Relaxed point defects in SiC (P63mc)

Each is one defect in a periodic cell, named by the atoms that it adds and removes. Nearby atoms may have rearranged, and its site needn't be the most stable one. Unless it was free, the lattice is the bulk crystal's, which may come from another functional.

Sb in place of one Si atom (C152SbSi151, charge +1), relaxed in r2SCAN:
304
Lattice="10.7765 7.9995 0 -1.5395 13.3324 0 3.079 0 20.1367" pbc="T T T"
C 1.543 2.669 1.889
C 0.004 5.335 1.885
C 3.087 5.338 1.883
C 6.163 5.337 1.887
C 1.543 8 1.887
C 4.622 8.003 1.887
C 7.701 8.002 1.885
C 10.78 8.002 1.89
C 0.002 10.663 1.882
C 3.08 10.669 1.887
C 6.156 10.672 1.883
C 9.24 10.668 1.89
C 1.543 13.335 1.884
C 4.62 13.336 1.887
C 7.697 13.337 1.883
C 3.086 16.004 1.882
C 6.161 16.002 1.885
C 9.24 16 1.886
C 7.701 18.664 1.883
Si 4.625 4.448 2.51
Si 1.549 4.452 2.501
Si 0.004 7.113 2.51
Si 3.084 7.115 2.51
Si 6.161 7.114 2.511
Si 9.238 7.106 2.501
Si 1.543 9.778 2.51
Si 4.619 9.781 2.51
Si 7.693 9.783 2.501
Si 10.78 9.78 2.511
Si 0.006 12.439 2.5
Si 3.082 12.447 2.51
Si 6.159 12.449 2.51
Si 9.235 12.452 2.501
Si 1.551 15.115 2.501
Si 4.624 15.114 2.51
Si 7.7 15.115 2.51
Si 6.161 17.778 2.51
Si 9.24 17.776 2.51
C 4.623 4.446 4.401
C 1.552 4.456 4.388
C 0.004 7.116 4.402
C 3.085 7.116 4.4
C 6.16 7.114 4.402
C 9.237 7.102 4.388
C 1.543 9.777 4.399
C 4.619 9.783 4.4
C 7.689 9.784 4.388
C 10.78 9.78 4.427
C 0.007 12.435 4.388
C 3.084 12.446 4.402
C 6.162 12.448 4.401
C 9.232 12.456 4.388
C 1.556 15.116 4.388
C 4.627 15.113 4.4
C 7.7 15.117 4.4
C 6.159 17.778 4.4
C 9.24 17.78 4.401
Si 1.575 0.874 4.985
Si 3.085 3.56 5.026
Si 1.548 6.235 5.028
Si 4.622 6.224 5.032
Si 7.695 6.218 5.029
Si 0.003 8.894 5.032
Si 3.082 8.892 5.031
Si 6.151 8.892 5.028
Si 9.21 8.875 4.986
Si 1.549 11.55 5.029
Si 4.624 11.559 5.032
Si 7.7 11.56 5.026
Si 10.781 11.594 4.986
Si 3.094 14.224 5.028
Si 6.165 14.226 5.032
Si 9.237 14.235 5.029
Si 4.622 16.889 5.032
Si 7.699 16.894 5.032
Si 9.241 19.556 5.026
C 1.687 0.81 6.874
C 3.08 3.557 6.927
C 4.62 6.222 6.928
C 7.685 6.206 6.926
C 1.554 6.251 6.926
C 9.1 8.811 6.874
C 3.083 8.893 6.927
C 6.136 8.888 6.926
C 1.56 11.538 6.926
C 4.627 11.558 6.927
C 7.705 11.557 6.926
C 10.78 11.725 6.874
C 3.11 14.22 6.926
C 6.17 14.225 6.928
C 9.233 14.251 6.927
C 4.619 16.885 6.928
C 7.697 16.898 6.928
C 10.779 16.896 6.928
C 9.241 19.561 6.926
Si 3.142 1.784 7.56
Si 4.627 4.448 7.557
Si 1.576 4.498 7.56
Si 3.092 7.124 7.557
Si 6.154 7.109 7.557
Si 9.214 7.062 7.56
Si 1.548 9.769 7.557
Si 4.61 9.783 7.557
Si 7.643 9.784 7.56
Sb 10.781 9.781 7.56
Si 0.031 12.394 7.561
Si 3.092 12.443 7.558
Si 6.16 12.45 7.557
Si 9.208 12.497 7.56
Si 4.637 15.112 7.558
Si 7.696 15.127 7.558
Si 10.78 15.124 7.558
Si 6.154 17.77 7.558
Si 9.239 17.776 7.557
C 3.083 1.781 9.446
C 1.543 4.447 9.446
C 4.621 4.446 9.444
C 3.083 7.115 9.444
C 6.16 7.113 9.444
C 9.241 7.113 9.446
C 1.544 9.779 9.444
C 4.62 9.78 9.444
C 7.701 9.78 9.446
C 3.084 12.446 9.444
C 6.163 12.446 9.444
C 9.241 12.447 9.446
C 4.624 15.112 9.445
C 7.701 15.116 9.445
C 10.781 15.114 9.444
C 6.159 17.778 9.445
C 9.241 17.781 9.444
C 10.78 20.446 9.447
C 10.78 9.78 9.627
Si 1.577 2.689 10.126
Si 4.63 2.671 10.078
Si 3.088 5.341 10.078
Si 6.161 5.335 10.075
Si 1.544 8.003 10.076
Si 4.621 8.003 10.076
Si 7.695 7.999 10.078
Si 10.78 7.962 10.126
Si 3.082 10.668 10.076
Si 6.154 10.671 10.078
Si 9.206 10.688 10.126
Si 1.548 13.333 10.079
Si 4.623 13.335 10.076
Si 7.695 13.341 10.078
Si 10.78 13.341 10.078
Si 6.161 16.001 10.078
Si 9.24 16.003 10.075
Si 7.698 18.66 10.077
Si 10.782 18.66 10.078
C 1.553 2.674 11.992
C 4.622 2.668 11.963
C 3.083 5.335 11.963
C 6.16 5.335 11.96
C 1.543 8.001 11.961
C 4.622 8.002 11.961
C 7.701 8.002 11.962
C 10.779 7.99 11.991
C 3.081 10.669 11.961
C 6.16 10.669 11.962
C 9.23 10.674 11.991
C 1.542 13.335 11.962
C 4.622 13.334 11.961
C 7.7 13.336 11.962
C 10.78 13.334 11.962
C 6.161 16.001 11.962
C 9.241 16.002 11.96
C 7.699 18.667 11.962
C 10.779 18.667 11.963
Si 3.092 3.563 12.605
Si 6.162 3.557 12.59
Si 1.543 6.225 12.59
Si 4.622 6.225 12.59
Si 7.698 6.222 12.589
Si 3.081 8.89 12.588
Si 6.159 8.89 12.59
Si 9.234 8.887 12.604
Si 12.323 8.887 12.605
Si 1.543 11.555 12.59
Si 4.619 11.556 12.589
Si 7.69 11.563 12.604
Si 10.779 11.562 12.604
Si 3.084 14.222 12.59
Si 6.16 14.224 12.589
Si 9.24 14.225 12.589
Si 7.7 16.888 12.589
Si 10.78 16.888 12.589
Si 9.239 19.544 12.604
C 3.086 3.559 14.484
C 6.161 3.557 14.474
C 1.542 6.223 14.474
C 4.622 6.224 14.474
C 7.7 6.223 14.473
C 3.081 8.89 14.472
C 6.161 8.89 14.474
C 9.238 8.889 14.483
C 12.32 8.889 14.484
C 1.541 11.556 14.474
C 4.62 11.557 14.473
C 7.696 11.559 14.483
C 10.779 11.558 14.484
C 3.081 14.223 14.474
C 6.16 14.223 14.473
C 9.24 14.223 14.473
C 7.7 16.889 14.473
C 10.779 16.889 14.473
C 9.239 19.551 14.483
Si 3.084 1.779 15.112
Si 4.625 4.448 15.11
Si 7.7 4.445 15.106
Si 3.082 7.112 15.105
Si 6.16 7.112 15.106
Si 9.238 7.109 15.111
Si 1.542 9.778 15.105
Si 4.62 9.778 15.105
Si 7.696 9.779 15.111
Si 10.778 9.778 15.113
Si 3.081 12.444 15.106
Si 6.156 12.447 15.11
Si 9.237 12.447 15.111
Si 12.32 12.447 15.112
Si 4.621 15.111 15.106
Si 7.7 15.112 15.105
Si 10.779 15.112 15.105
Si 9.239 17.773 15.109
Si 10.779 20.441 15.111
C 3.082 1.779 17.001
C 4.622 4.446 17
C 7.7 4.445 16.997
C 3.081 7.111 16.996
C 6.161 7.112 16.997
C 9.239 7.111 17
C 1.542 9.778 16.996
C 4.62 9.778 16.996
C 7.698 9.779 17
C 10.779 9.778 17.002
C 3.08 12.444 16.997
C 6.158 12.446 16.999
C 9.238 12.445 17
C 12.319 12.444 17.001
C 4.62 15.111 16.997
C 7.699 15.112 16.996
C 10.778 15.111 16.996
C 9.239 17.776 16.999
C 10.779 20.444 17.001
Si 3.083 3.557 17.624
Si 6.161 3.556 17.622
Si 4.622 6.224 17.621
Si 7.699 6.223 17.622
Si 10.779 6.222 17.623
Si 3.081 8.889 17.621
Si 6.159 8.889 17.623
Si 9.238 8.89 17.624
Si 12.319 8.889 17.625
Si 1.542 11.555 17.623
Si 4.62 11.555 17.621
Si 7.698 11.557 17.623
Si 10.778 11.557 17.624
Si 3.082 14.222 17.623
Si 6.16 14.224 17.621
Si 9.238 14.224 17.621
Si 12.318 14.223 17.621
Si 7.7 16.889 17.621
Si 10.779 16.888 17.621
C 3.082 3.557 19.511
C 6.16 3.557 19.51
C 4.622 6.223 19.508
C 7.701 6.225 19.508
C 10.78 6.224 19.509
C 3.082 8.888 19.507
C 6.16 8.89 19.51
C 9.239 8.891 19.509
C 12.318 8.89 19.511
C 4.62 11.556 19.508
C 7.698 11.558 19.509
C 10.779 11.557 19.511
C 3.082 14.222 19.51
C 6.16 14.224 19.507
C 9.238 14.224 19.507
C 12.318 14.222 19.508
C 7.701 16.891 19.507
C 10.78 16.888 19.507
C 12.319 19.556 19.51
Si 3.082 0.003 20.134
Si 4.621 2.668 20.133
Si 3.082 5.337 20.133
Si 6.163 5.337 20.132
Si 9.241 5.336 20.134
Si 4.621 8.001 20.134
Si 7.7 8.002 20.135
Si 10.778 8.001 20.133
Si 3.082 10.665 20.131
Si 6.159 10.668 20.134
Si 9.237 10.67 20.132
Si 12.319 10.668 20.134
Si 4.623 13.334 20.132
Si 7.699 13.336 20.134
Si 10.777 13.336 20.132
Si 6.163 16.003 20.131
Si 9.24 16.002 20.133
Si 12.319 16 20.133
Si 10.78 18.665 20.131

Sb in place of one Si atom (C72SbSi71, charge +1), loosely relaxed in HSE06:
144
Lattice="9.237 0 0 4.6185 7.9995 0 0 0 20.1367" pbc="T T T"
C 0.001 0.001 1.886
C 6.158 -0.001 1.883
C 1.54 2.666 1.887
C 4.619 2.668 1.876
C 7.699 2.666 1.886
C 3.081 5.332 1.876
C 6.156 5.331 1.875
C 9.237 5.334 1.883
C 7.699 7.999 1.883
Si 3.088 1.782 2.494
Si 6.157 1.782 2.494
Si 9.241 1.781 2.504
Si 4.622 4.447 2.498
Si 7.697 4.45 2.493
Si 10.784 4.45 2.494
Si 6.162 7.108 2.493
Si 9.241 7.114 2.504
Si 12.319 7.109 2.494
C 3.093 1.787 4.385
C 6.16 1.788 4.384
C 9.246 1.785 4.422
C 4.626 4.45 4.395
C 7.698 4.456 4.383
C 10.791 4.455 4.385
C 6.166 7.108 4.383
C 9.245 7.117 4.401
C 12.324 7.11 4.384
Si 1.576 0.88 4.983
Si 4.63 0.899 5.02
Si 7.685 0.884 4.984
Si 3.09 3.564 5.018
Si 6.167 3.565 5.018
Si 9.246 3.596 4.982
Si 4.629 6.229 5.018
Si 7.708 6.231 5.02
Si 10.789 6.231 5.02
C 1.675 0.822 6.876
C 7.598 0.834 6.876
C 4.635 0.9 6.923
C 3.087 3.563 6.923
C 6.174 3.566 6.923
C 9.245 3.715 6.876
C 4.633 6.235 6.923
C 7.714 6.236 6.922
C 10.79 6.237 6.923
Si 3.132 1.788 7.557
Si 6.131 1.791 7.557
Sb 9.255 1.792 7.565
Si 4.627 4.451 7.552
Si 7.682 4.488 7.559
Si 10.81 4.49 7.557
Si 6.184 7.081 7.558
Si 9.249 7.121 7.554
Si 12.313 7.084 7.557
C 3.084 1.785 9.445
C 6.17 1.787 9.445
C 7.707 4.449 9.446
C 10.783 4.449 9.445
C 4.626 4.451 9.441
C 6.165 7.119 9.446
C 9.246 7.119 9.441
C 12.328 7.12 9.444
C 9.246 1.786 9.615
Si 3.087 0.003 10.082
Si 6.162 0.004 10.081
Si 1.575 2.688 10.13
Si 4.624 2.674 10.084
Si 7.674 2.689 10.129
Si 3.087 5.336 10.083
Si 6.159 5.335 10.084
Si 9.242 5.341 10.082
Si 4.625 7.97 10.128
C 3.08 0.001 11.963
C 6.16 0.001 11.962
C 1.55 2.673 11.992
C 4.62 2.669 11.966
C 7.689 2.674 11.992
C 3.081 5.332 11.965
C 6.158 5.332 11.966
C 9.238 5.334 11.963
C 4.62 7.989 11.991
Si 1.541 0.884 12.606
Si 4.616 0.887 12.595
Si 7.692 0.885 12.606
Si 3.084 3.557 12.612
Si 6.149 3.557 12.612
Si 9.235 3.558 12.607
Si 4.616 6.212 12.611
Si 7.695 6.22 12.596
Si 10.775 6.22 12.596
C 1.535 0.882 14.482
C 4.613 0.883 14.476
C 7.69 0.882 14.482
C 3.077 3.552 14.487
C 6.149 3.552 14.487
C 9.231 3.551 14.483
C 4.612 6.212 14.486
C 7.691 6.216 14.476
C 10.771 6.216 14.476
Si 3.072 1.769 15.113
Si 6.148 1.769 15.113
Si 9.228 1.769 15.113
Si 4.61 4.436 15.122
Si 7.688 4.437 15.113
Si 10.768 4.437 15.114
Si 6.15 7.101 15.113
Si 9.228 7.102 15.109
Si 12.307 7.102 15.113
C 3.067 1.766 17
C 6.146 1.766 17.001
C 9.225 1.766 17
C 4.606 4.432 17.006
C 7.685 4.433 17.001
C 10.764 4.433 17.001
C 6.146 7.099 17
C 9.225 7.099 16.998
C 12.304 7.099 17
Si 1.531 0.879 17.622
Si 4.609 0.879 17.621
Si 7.688 0.88 17.622
Si 3.069 3.546 17.623
Si 6.149 3.546 17.623
Si 9.228 3.546 17.622
Si 4.609 6.214 17.623
Si 7.688 6.213 17.621
Si 10.767 6.213 17.621
C 1.533 0.882 19.51
C 4.612 0.882 19.507
C 7.69 0.882 19.509
C 3.071 3.547 19.508
C 6.152 3.547 19.508
C 9.231 3.549 19.51
C 4.611 6.216 19.508
C 7.691 6.215 19.507
C 10.769 6.215 19.507
Si 4.615 2.663 20.125
Si 7.695 2.662 20.129
Si 10.772 2.662 20.13
Si 3.076 5.328 20.125
Si 6.153 5.328 20.124
Si 9.233 5.33 20.129
Si 7.695 7.995 20.128
Si 10.772 7.995 20.128
Si 13.852 7.996 20.13

Sb in place of one Si atom (C72SbSi71, atomic moments summing to 0.2 μB), loosely relaxed in HSE06:
144
Lattice="9.237 0 0 4.6185 7.9995 0 0 0 20.1367" pbc="T T T"
C 0.001 0.002 1.884
C 3.081 0 1.88
C 6.158 0 1.88
C 1.54 2.667 1.885
C 4.62 2.669 1.873
C 7.699 2.667 1.884
C 3.081 5.333 1.873
C 6.157 5.332 1.873
C 9.238 5.334 1.88
Si 3.088 1.783 2.496
Si 6.157 1.783 2.496
Si 9.241 1.782 2.508
Si 4.622 4.448 2.5
Si 7.697 4.451 2.496
Si 10.785 4.451 2.496
Si 6.163 7.11 2.496
Si 9.241 7.115 2.506
Si 12.319 7.11 2.496
C 3.095 1.793 4.383
C 6.159 1.793 4.382
C 9.246 1.791 4.42
C 4.626 4.456 4.392
C 7.698 4.461 4.382
C 10.792 4.461 4.383
C 6.167 7.114 4.382
C 9.246 7.122 4.399
C 12.324 7.115 4.383
Si 1.576 0.888 4.99
Si 4.63 0.906 5.028
Si 7.684 0.891 4.991
Si 3.091 3.572 5.025
Si 6.167 3.572 5.024
Si 9.247 3.604 4.989
Si 4.629 6.236 5.025
Si 7.708 6.238 5.027
Si 10.789 6.238 5.029
C 1.673 0.837 6.877
C 7.598 0.847 6.876
C 4.635 0.913 6.925
C 3.089 3.577 6.923
C 6.173 3.578 6.922
C 9.245 3.728 6.874
C 4.632 6.248 6.922
C 7.713 6.249 6.923
C 10.792 6.251 6.925
Si 3.13 1.799 7.567
Si 6.133 1.804 7.567
Sb 9.253 1.804 7.59
Si 4.629 4.465 7.563
Si 7.681 4.498 7.569
Si 10.81 4.501 7.566
Si 6.183 7.093 7.57
Si 9.248 7.132 7.564
Si 12.315 7.097 7.568
C 3.085 1.792 9.447
C 6.168 1.793 9.448
C 4.626 4.459 9.446
C 7.707 4.458 9.449
C 10.781 4.457 9.447
C 9.245 7.126 9.444
C 12.326 7.128 9.45
C 6.166 7.127 9.45
C 9.247 1.792 9.629
Si 3.088 0.01 10.085
Si 6.159 0.009 10.086
Si 1.579 2.695 10.133
Si 4.621 2.679 10.089
Si 7.672 2.696 10.13
Si 3.083 5.34 10.088
Si 6.162 5.342 10.086
Si 9.243 5.348 10.085
Si 4.626 7.975 10.128
C 3.079 0 11.967
C 6.16 0 11.966
C 1.55 2.672 11.996
C 4.62 2.668 11.97
C 7.688 2.672 11.994
C 3.082 5.332 11.969
C 6.157 5.331 11.968
C 9.238 5.332 11.967
C 4.619 7.986 11.992
Si 1.54 0.881 12.599
Si 4.618 0.885 12.587
Si 7.692 0.881 12.601
Si 3.086 3.556 12.604
Si 6.148 3.554 12.606
Si 9.234 3.554 12.6
Si 4.616 6.208 12.606
Si 7.694 6.216 12.589
Si 10.776 6.218 12.587
C 1.535 0.873 14.482
C 4.612 0.873 14.476
C 7.691 0.873 14.483
C 3.076 3.541 14.487
C 6.149 3.542 14.488
C 9.231 3.541 14.483
C 4.613 6.202 14.487
C 7.691 6.206 14.476
C 10.771 6.206 14.476
Si 3.071 1.759 15.105
Si 6.148 1.76 15.104
Si 9.229 1.76 15.104
Si 4.61 4.426 15.113
Si 7.689 4.428 15.104
Si 10.768 4.427 15.105
Si 6.15 7.092 15.104
Si 9.228 7.092 15.101
Si 12.307 7.092 15.104
C 3.067 1.755 16.999
C 6.146 1.755 16.998
C 9.225 1.755 16.999
C 4.606 4.422 17.004
C 7.686 4.422 16.999
C 10.764 4.422 16.999
C 6.146 7.088 16.998
C 9.225 7.088 16.996
C 12.304 7.088 16.998
Si 1.531 0.869 17.616
Si 4.61 0.869 17.615
Si 7.688 0.869 17.616
Si 3.069 3.536 17.617
Si 6.15 3.536 17.616
Si 9.228 3.536 17.616
Si 4.609 6.203 17.616
Si 7.689 6.203 17.615
Si 10.767 6.203 17.615
C 1.533 0.877 19.507
C 4.612 0.876 19.505
C 7.691 0.877 19.506
C 3.07 3.542 19.506
C 6.153 3.542 19.505
C 9.231 3.543 19.507
C 4.612 6.212 19.505
C 7.691 6.21 19.505
C 10.769 6.21 19.505
Si 1.535 2.657 20.128
Si 4.615 2.659 20.123
Si 7.695 2.658 20.127
Si 3.076 5.324 20.123
Si 6.154 5.324 20.122
Si 9.233 5.325 20.126
Si 4.615 7.992 20.128
Si 7.695 7.991 20.126
Si 10.772 7.991 20.126

P in place of one Si atom (C72PSi71, charge +1), relaxed in r2SCAN:
144
Lattice="9.237 0 0 4.6185 7.9995 0 0 0 20.1367" pbc="T T T"
Si 4.615 2.662 -0.001
Si 12.312 5.328 -0.002
C 3.079 -0.001 1.891
C 6.159 0 1.891
C 1.54 2.666 1.89
C 4.619 2.665 1.896
C 7.698 2.667 1.889
C 3.079 5.333 1.895
C 6.159 5.332 1.894
C 9.237 5.332 1.891
C 4.619 7.998 1.889
Si 3.081 1.779 2.511
Si 6.164 1.779 2.511
Si 9.24 1.779 2.499
Si 4.622 4.447 2.513
Si 7.703 4.446 2.511
Si 10.779 4.447 2.511
Si 6.162 7.114 2.511
Si 9.241 7.113 2.51
Si 12.319 7.115 2.511
C 3.086 1.784 4.413
C 6.168 1.783 4.413
C 9.245 1.784 4.396
C 4.627 4.45 4.407
C 7.707 4.45 4.413
C 10.783 4.45 4.413
C 6.166 7.12 4.413
C 9.245 7.118 4.404
C 12.325 7.12 4.413
Si 1.543 0.903 5.019
Si 4.629 0.895 5.035
Si 7.716 0.902 5.019
Si 3.091 3.566 5.037
Si 6.168 3.565 5.037
Si 9.248 3.556 5.018
Si 4.629 6.228 5.035
Si 7.711 6.233 5.032
Si 10.785 6.234 5.032
C 4.633 0.899 6.932
C 3.095 3.568 6.934
C 6.168 3.568 6.934
C 4.633 6.232 6.933
C 7.714 6.236 6.931
C 10.789 6.237 6.93
C 1.5 0.933 6.951
C 7.764 0.932 6.952
C 9.252 3.507 6.952
Si 3.096 1.801 7.57
Si 6.163 1.801 7.57
P 9.248 1.789 7.563
Si 4.628 4.455 7.565
Si 7.69 4.454 7.569
Si 10.805 4.454 7.569
Si 6.161 7.106 7.569
Si 9.249 7.122 7.564
Si 12.337 7.108 7.568
C 3.09 1.783 9.445
C 6.164 1.784 9.445
C 9.246 1.785 9.379
C 4.627 4.45 9.448
C 7.706 4.453 9.445
C 10.784 4.453 9.445
C 6.169 7.116 9.445
C 9.246 7.119 9.445
C 12.323 7.117 9.444
Si 3.087 0.003 10.08
Si 6.161 0.003 10.08
Si 1.561 2.679 10.069
Si 4.624 2.672 10.084
Si 7.687 2.679 10.068
Si 3.086 5.337 10.081
Si 6.161 5.336 10.082
Si 9.243 5.342 10.08
Si 4.624 7.986 10.069
C 9.238 0.007 11.947
C 7.706 2.663 11.946
C 10.771 2.663 11.947
C 3.081 0 11.959
C 6.16 0 11.959
C 4.619 2.666 11.961
C 3.079 5.333 11.959
C 6.16 5.333 11.959
C 9.239 5.334 11.959
Si 1.539 0.886 12.586
Si 4.617 0.885 12.59
Si 7.695 0.886 12.586
Si 3.076 3.553 12.587
Si 6.156 3.552 12.585
Si 9.235 3.554 12.587
Si 4.616 6.219 12.586
Si 7.696 6.22 12.59
Si 10.775 6.22 12.591
C 1.533 0.883 14.468
C 4.613 0.882 14.472
C 7.693 0.884 14.468
C 3.07 3.548 14.468
C 6.155 3.548 14.467
C 9.231 3.549 14.469
C 4.613 6.219 14.468
C 7.692 6.216 14.471
C 10.771 6.217 14.472
Si 3.071 1.768 15.104
Si 6.15 1.769 15.103
Si 9.229 1.769 15.103
Si 4.61 4.435 15.099
Si 7.69 4.436 15.104
Si 10.767 4.436 15.104
Si 6.15 7.102 15.103
Si 9.229 7.102 15.106
Si 12.307 7.103 15.104
C 3.067 1.766 16.996
C 6.146 1.766 16.996
C 9.225 1.766 16.996
C 4.606 4.432 16.992
C 7.686 4.433 16.996
C 10.764 4.433 16.997
C 6.146 7.1 16.995
C 9.225 7.1 16.997
C 12.304 7.1 16.996
Si 1.53 0.88 17.62
Si 4.609 0.881 17.62
Si 7.688 0.881 17.619
Si 3.07 3.546 17.619
Si 6.149 3.547 17.618
Si 9.228 3.546 17.619
Si 4.61 6.212 17.618
Si 7.688 6.213 17.62
Si 10.767 6.213 17.62
C 1.532 0.882 19.51
C 4.611 0.882 19.511
C 7.691 0.882 19.51
C 3.073 3.549 19.51
C 6.149 3.549 19.51
C 9.23 3.548 19.51
C 4.611 6.213 19.51
C 7.69 6.214 19.51
C 10.77 6.214 19.511
Si 1.537 2.663 20.132
Si 7.692 2.663 20.13
Si 6.154 5.329 20.134
Si 9.233 5.328 20.133
Si 4.614 7.993 20.13
Si 7.693 7.995 20.133
Si 10.772 7.995 20.132

P in place of one Si atom (C72PSi71, charge +1), loosely relaxed in HSE06:
144
Lattice="9.237 0 0 4.6185 7.9995 0 0 0 20.1367" pbc="T T T"
Si 4.616 2.663 -0.001
Si 7.695 2.663 -0.001
Si 6.156 5.33 0.001
Si 9.235 5.33 0
Si 12.313 5.33 0
Si 4.616 7.997 -0.002
Si 7.695 7.997 -0.001
Si 10.774 7.996 0
C 0 -0.001 1.893
C 3.079 0.001 1.894
C 6.16 0.001 1.894
C 1.542 2.667 1.892
C 4.619 2.667 1.895
C 7.696 2.667 1.893
C 3.079 5.333 1.896
C 6.159 5.334 1.897
C 9.238 5.333 1.894
Si 3.083 1.78 2.513
Si 6.161 1.78 2.513
Si 9.241 1.781 2.5
Si 4.622 4.447 2.513
Si 7.702 4.447 2.512
Si 10.779 4.447 2.513
Si 6.162 7.115 2.513
Si 9.241 7.114 2.511
Si 12.319 7.114 2.513
C 3.081 1.78 4.414
C 6.168 1.782 4.414
C 9.243 1.782 4.396
C 7.707 4.447 4.413
C 10.779 4.448 4.414
C 4.624 4.451 4.407
C 6.164 7.119 4.414
C 9.243 7.115 4.405
C 12.322 7.119 4.415
Si 1.539 0.901 5.018
Si 4.628 0.894 5.027
Si 7.714 0.901 5.019
Si 3.089 3.563 5.029
Si 6.164 3.565 5.03
Si 9.245 3.552 5.018
Si 4.627 6.228 5.032
Si 7.708 6.23 5.027
Si 10.783 6.23 5.029
C 4.632 0.896 6.925
C 3.092 3.568 6.927
C 6.171 3.569 6.928
C 4.631 6.229 6.93
C 7.714 6.236 6.926
C 10.787 6.235 6.928
C 1.502 0.93 6.951
C 7.761 0.93 6.952
C 9.25 3.504 6.95
Si 3.098 1.802 7.564
Si 6.159 1.801 7.563
P 9.248 1.786 7.552
Si 4.629 4.45 7.558
Si 7.691 4.454 7.565
Si 10.802 4.451 7.564
Si 6.16 7.103 7.565
Si 9.248 7.12 7.562
Si 12.335 7.105 7.565
C 3.086 1.782 9.441
C 6.166 1.782 9.441
C 9.245 1.784 9.367
C 4.626 4.451 9.442
C 7.705 4.453 9.441
C 10.783 4.454 9.441
C 6.167 7.116 9.441
C 9.245 7.116 9.444
C 12.321 7.116 9.442
Si 3.087 0.002 10.079
Si 6.16 0.002 10.079
Si 1.557 2.679 10.065
Si 4.623 2.672 10.076
Si 7.69 2.679 10.065
Si 3.086 5.336 10.08
Si 6.16 5.335 10.079
Si 9.241 5.339 10.08
Si 4.623 7.988 10.064
C 9.239 0.01 11.943
C 7.706 2.663 11.943
C 10.771 2.663 11.943
C 3.08 0 11.958
C 6.159 0.001 11.959
C 4.621 2.666 11.955
C 3.079 5.335 11.958
C 6.16 5.334 11.958
C 9.238 5.334 11.959
Si 1.539 0.887 12.588
Si 4.617 0.886 12.593
Si 7.695 0.887 12.588
Si 3.077 3.552 12.585
Si 6.158 3.553 12.586
Si 9.235 3.554 12.587
Si 4.617 6.222 12.586
Si 7.696 6.22 12.594
Si 10.774 6.22 12.593
C 1.534 0.885 14.47
C 4.614 0.884 14.474
C 7.694 0.884 14.469
C 3.074 3.549 14.467
C 6.155 3.549 14.468
C 9.233 3.55 14.469
C 4.614 6.22 14.468
C 7.693 6.217 14.475
C 10.772 6.217 14.474
Si 3.071 1.771 15.107
Si 6.152 1.77 15.107
Si 9.23 1.771 15.106
Si 4.611 4.438 15.103
Si 7.691 4.436 15.107
Si 10.77 4.436 15.106
Si 6.151 7.104 15.107
Si 9.23 7.104 15.109
Si 12.309 7.104 15.107
C 3.068 1.767 16.998
C 6.148 1.767 16.998
C 9.225 1.767 16.997
C 4.608 4.433 16.995
C 7.686 4.432 16.998
C 10.765 4.433 16.997
C 6.147 7.1 16.999
C 9.226 7.099 17
C 12.305 7.1 16.998
Si 1.531 0.881 17.622
Si 4.61 0.88 17.623
Si 7.689 0.88 17.623
Si 3.071 3.547 17.622
Si 6.149 3.547 17.623
Si 9.229 3.547 17.623
Si 4.61 6.213 17.623
Si 7.689 6.213 17.624
Si 10.769 6.213 17.623
C 1.535 0.883 19.512
C 4.614 0.883 19.513
C 7.692 0.883 19.513
C 6.153 3.55 19.514
C 9.231 3.55 19.513
C 3.074 3.55 19.513
C 4.614 6.216 19.514
C 7.692 6.216 19.514
C 10.771 6.216 19.514
Si 1.537 2.663 20.134
